Relaxed structures from a DFT study of CH2NH2 adsorbed on Ru(0001)

They can include metastable forms and reference structures, such as a clean host or a free molecule. Learned potentials proposed many of the starting structures, and made any amorphous part.

A slab (CH4NRu64), relaxed in rev-vdW-DF2 with the first 32 atoms held:
70
Lattice="10.8425 0 0 -5.4212 9.3898 0 0 0 22.5" pbc="T T F"
Ru 0 1.565 6
Ru 2.711 1.565 6
Ru 5.421 1.565 6
Ru 8.132 1.565 6
Ru -1.355 3.912 6
Ru 1.355 3.912 6
Ru 4.066 3.912 6
Ru 6.777 3.912 6
Ru -2.711 6.26 6
Ru 0 6.26 6
Ru 2.711 6.26 6
Ru 5.421 6.26 6
Ru -4.066 8.607 6
Ru -1.355 8.607 6
Ru 1.355 8.607 6
Ru 4.066 8.607 6
Ru 1.355 0.783 8.138
Ru 4.066 0.783 8.138
Ru 6.777 0.783 8.138
Ru 9.487 0.783 8.138
Ru 0 3.13 8.138
Ru 2.711 3.13 8.138
Ru 5.421 3.13 8.138
Ru 8.132 3.13 8.138
Ru -1.355 5.477 8.138
Ru 1.355 5.477 8.138
Ru 4.066 5.477 8.138
Ru 6.777 5.477 8.138
Ru -2.711 7.825 8.138
Ru 0 7.825 8.138
Ru 2.711 7.825 8.138
Ru 5.421 7.825 8.138
Ru 0.005 1.561 10.266
Ru 2.715 1.562 10.268
Ru 5.432 1.56 10.265
Ru 8.141 1.56 10.254
Ru -1.355 3.904 10.264
Ru 1.361 3.909 10.271
Ru 4.072 3.91 10.267
Ru 6.79 3.903 10.259
Ru -2.705 6.259 10.264
Ru 0.013 6.261 10.273
Ru 2.718 6.253 10.27
Ru 5.428 6.265 10.272
Ru -4.06 8.602 10.265
Ru -1.353 8.602 10.271
Ru 1.361 8.605 10.268
Ru 4.074 8.602 10.276
Ru 1.357 0.778 12.338
Ru 4.067 0.783 12.332
Ru 6.776 0.774 12.326
Ru 9.497 0.78 12.33
Ru 0.013 3.127 12.33
Ru 2.713 3.13 12.336
Ru 5.386 3.101 12.314
Ru -1.305 5.5 12.313
Ru 1.363 5.474 12.334
Ru 4.052 5.477 12.326
Ru -2.697 7.841 12.332
Ru 0.003 7.832 12.335
Ru 2.715 7.822 12.332
Ru 5.415 7.849 12.335
Ru 8.133 3.162 12.402
Ru 6.781 5.462 12.372
C 7.848 3.759 14.446
N 7.044 5.012 14.468
H -2.025 3.929 14.934
H 6.125 4.885 14.903
H -3.319 5.787 14.938
H 7.308 2.955 14.966

A slab (CH4NRu64), relaxed in rev-vdW-DF2 with the first 32 atoms held:
70
Lattice="10.8425 0 0 -5.4212 9.3898 0 0 0 22.5" pbc="T T F"
Ru 0 1.565 6
Ru 2.711 1.565 6
Ru 5.421 1.565 6
Ru 8.132 1.565 6
Ru -1.355 3.912 6
Ru 1.355 3.912 6
Ru 4.066 3.912 6
Ru 6.777 3.912 6
Ru -2.711 6.26 6
Ru 0 6.26 6
Ru 2.711 6.26 6
Ru 5.421 6.26 6
Ru -4.066 8.607 6
Ru -1.355 8.607 6
Ru 1.355 8.607 6
Ru 4.066 8.607 6
Ru 1.355 0.783 8.138
Ru 4.066 0.783 8.138
Ru 6.777 0.783 8.138
Ru 9.487 0.783 8.138
Ru 0 3.13 8.138
Ru 2.711 3.13 8.138
Ru 5.421 3.13 8.138
Ru 8.132 3.13 8.138
Ru -1.355 5.477 8.138
Ru 1.355 5.477 8.138
Ru 4.066 5.477 8.138
Ru 6.777 5.477 8.138
Ru -2.711 7.825 8.138
Ru 0 7.825 8.138
Ru 2.711 7.825 8.138
Ru 5.421 7.825 8.138
Ru 5.431 6.26 10.249
Ru 2.712 1.546 10.266
Ru 0.009 1.563 10.265
Ru 5.423 1.562 10.264
Ru 8.136 1.562 10.268
Ru -1.343 3.908 10.27
Ru 1.354 3.905 10.261
Ru 4.078 3.912 10.262
Ru 6.777 3.911 10.268
Ru -2.702 6.252 10.272
Ru -0.004 6.257 10.278
Ru 2.728 6.252 10.268
Ru -4.063 8.603 10.272
Ru -1.344 8.604 10.274
Ru 1.362 8.6 10.268
Ru 4.074 8.598 10.267
Ru 1.341 0.755 12.33
Ru 4.075 0.761 12.327
Ru 6.77 0.786 12.332
Ru 9.49 0.789 12.33
Ru -0.03 3.112 12.326
Ru 2.715 3.107 12.347
Ru 5.46 3.122 12.321
Ru 8.133 3.128 12.334
Ru -1.376 5.47 12.334
Ru 6.77 5.471 12.326
Ru -2.706 7.826 12.333
Ru -0.005 7.835 12.332
Ru 5.42 7.823 12.331
Ru 2.72 7.866 12.328
Ru 1.373 5.508 12.354
Ru 4.013 5.47 12.402
C 2.856 5.092 14.202
H 1.783 5.463 14.339
N 2.831 3.63 14.438
H 3.707 3.287 14.845
H 2.037 3.305 15.003
H 3.405 5.658 14.972
